Relaxed surfaces of CsCuTiS2Se (Cmc21)

Miller indices refer to the conventional cell with roughly a = 3.7 Å, b = 15.8 Å, c = 9.6 Å. A slab's termination, or an adsorbate's site, needn't be the most stable one. Unless it was free, the lattice is the bulk crystal's, which may come from another functional.

A (133) slab (10 Cs, 10 Cu, 20 S, 10 Se and 10 Ti atoms), relaxed in r2SCAN+rVV10 with the first 26 atoms held:
60
Lattice="9.4274 0 0 -3.0403 13.4639 0 0 0 29.1896" pbc="T T F"
Ti 0.044 7.796 12.186
Cu 0.625 10.573 12.195
S 7.072 7.512 12.645
S 7.525 0.541 12.915
Se -0.318 12.581 13.072
Ti 5.125 0.12 13.252
Se 0.318 5.523 13.44
Cu 6.673 2.438 13.78
S 0.676 9.082 13.928
Cs 1.068 2.108 14.138
Cs 4.101 8.916 14.052
S 4.493 2.006 14.317
Ti 7.342 5.824 14.413
Cu -1.504 8.601 14.423
S 4.943 5.541 14.872
S 2.356 12.033 15.143
Se 6.98 10.61 15.299
Ti -0.044 11.612 15.48
Se 7.616 3.552 15.667
Cu 4.544 0.467 16.008
S -1.453 7.111 16.156
Cs 1.972 6.945 16.279
Cs 8.366 0.137 16.365
S 2.364 0.034 16.545
Ti 5.213 3.853 16.64
Cu 5.794 6.63 16.65
S 2.002 10.918 8.206
Cs -0.817 13.009 9.164
Cu 2.488 12.276 9.89
Ti 1.835 9.678 10.055
Se 5.125 1.023 10.5
S 0.013 2.344 10.542
S -0.445 9.538 10.508
Se 2.188 7.373 10.799
Ti 7.284 2.036 11.181
Cs 3.306 4.168 11.569
S 2.805 10.987 11.688
Cu -0.56 4.098 11.809
Cs 6.221 11.043 11.815
S 6.646 3.992 12.075
S 2.878 3.463 17.057
Se 4.818 8.726 17.34
S 0.291 10.092 17.354
Ti -2.069 9.622 17.696
Se 5.719 1.598 17.85
Cu -0.617 11.957 18.255
S 5.803 5.203 18.43
Ti 3.465 1.728 18.829
S 6.632 11.497 18.783
Cs 3.181 11.567 18.836
Cu 3.641 4.603 18.87
Cs -0.268 4.579 18.961
S 7.46 8.008 19.442
Ti 4.861 7.504 19.456
Se 2.632 6.615 19.631
Cu 6.271 9.783 20.101
Se 0.295 13.125 20.078
S 3.472 3.06 20.534
Cs 0.789 9.406 21.04
S 4.47 9.054 21.078

A (011) slab (6 Cs, 6 Cu, 12 S, 6 Se and 6 Ti atoms), relaxed in r2SCAN+rVV10 with the first 14 atoms held:
36
Lattice="3.658 0 0 0 18.3499 0 0 0 28.6919" pbc="T T F"
S 0 12.145 12.078
Se 1.829 8.903 12.402
S 0 17.643 13.268
Cs 1.829 14.595 13.638
Cs 1.829 5.584 13.746
Ti 0 9.8 14.033
Ti 1.829 0.715 14.093
Se 0 2.569 14.27
S 1.829 11.121 15.013
S 0 7.986 15.376
Cu 0 17.422 15.509
Cu 1.829 9.15 16.103
S 1.829 0.201 16.29
Se 0 15.308 16.614
Se 0 2.7 8.183
S 1.829 11.214 9.046
Cs 0 8.188 9.514
Cs 0 17.582 9.518
Ti 1.829 3.32 9.802
Se 1.829 14.459 9.792
Ti 0 12.666 9.893
S 0 4.751 10.78
S 1.829 1.547 11.217
Cu 1.829 11.013 11.296
Cu 0 2.763 11.897
S 1.829 5.655 17.353
Cs 0 2.646 17.833
Cs 0 11.987 17.981
Ti 0 7.097 18.209
Ti 1.829 16.321 18.205
Se 1.829 8.921 18.476
S 0 17.616 19.146
Cu 1.829 5.711 19.572
S 1.829 14.469 19.672
Cu 0 15.603 20.032
S 0 6.481 20.45

A (043) slab (10 Cs, 10 Cu, 20 S, 10 Se and 10 Ti atoms), relaxed in r2SCAN+rVV10 with the first 26 atoms held:
60
Lattice="3.658 0 0 1.829 30.5859 0 0 0 30.7068" pbc="T T F"
Ti 3.658 7.93 12.976
Cu 1.829 27.687 12.96
Cs 1.829 12.733 13.244
S 3.658 15.803 13.297
Se 1.829 25.441 13.763
S 3.658 28.697 13.889
S 3.658 5.948 14.056
S 1.829 9.103 14.127
Ti 1.829 17.098 14.31
Cs 1.829 21.968 14.637
Se 3.658 18.91 14.741
Cu 1.829 7.001 14.936
Cu 3.658 15.276 15.487
Ti 3.658 26.105 15.503
Cs 3.658 0.322 15.771
S 1.829 3.392 15.824
Se 3.658 13.03 16.29
S 1.829 16.286 16.416
S 3.658 24.124 16.583
S 1.829 27.278 16.654
Ti 3.658 4.687 16.837
Cs 3.658 9.558 17.164
Se 1.829 6.499 17.268
Cu 1.829 25.176 17.463
Cu 1.829 2.865 18.014
Ti 1.829 13.694 18.029
Cs 3.658 7.404 8.264
S 1.829 10.188 8.268
Se 3.658 19.915 8.718
Ti 3.658 11.467 9.374
Se 1.829 13.236 9.562
Cs 3.658 16.35 9.6
Ti 1.829 20.304 10.417
Cu 1.829 9.551 10.462
S 1.829 28.137 10.749
Cs 3.658 25.089 10.833
Se 1.829 7.249 11.184
S 3.658 10.533 11.417
S 1.829 18.358 11.575
S 3.658 21.576 11.582
Se 3.658 0.675 11.844
Ti 3.658 29.462 11.774
Cs 1.829 3.627 12.416
Cu 3.658 19.458 12.423
S 1.829 21.524 18.197
Cs 3.658 18.485 18.302
Se 1.829 0.596 18.758
S 3.658 3.902 18.923
S 3.658 14.869 19.124
S 1.829 11.684 19.232
Ti 3.658 22.836 19.256
Cs 3.658 27.755 19.735
Cu 3.658 12.76 19.753
Se 1.829 24.602 19.775
Cu 1.829 21.266 20.403
Ti 3.658 1.388 20.51
S 3.658 21.899 21.383
S 1.829 2.498 21.584
S 1.829 29.907 21.697
Cu 1.829 0.393 22.192

A (021) slab (4 Cs, 4 Cu, 8 S, 4 Se and 4 Ti atoms), relaxed in r2SCAN+rVV10 with the first 7 atoms held:
24
Lattice="3.658 0 0 1.829 12.6655 0 0 0 29.0991" pbc="T T F"
Ti 3.658 4.951 13.071
S 3.658 2.794 13.734
Cs 1.829 9.604 14.292
S 1.829 5.871 14.434
Cu 1.829 3.65 14.807
S 3.658 12.602 14.957
Ti 3.658 1.003 16.208
Cs 3.658 5.247 8.355
S 1.829 7.979 8.814
Ti 3.658 9.051 10.124
Se 1.829 10.771 10.579
Cu 1.829 7 10.883
Se 1.829 4.611 11.181
Cs 1.829 0.895 11.696
S 3.658 7.808 11.99
Se 1.829 2.694 16.969
Cu 3.658 11.637 17.011
Se 3.658 9.269 17.271
Cs 3.658 5.714 17.601
S 1.829 12.486 18.095
Ti 1.829 9.718 19.148
S 1.829 7.464 19.917
S 3.658 10.599 20.413
Cu 3.658 8.418 20.612
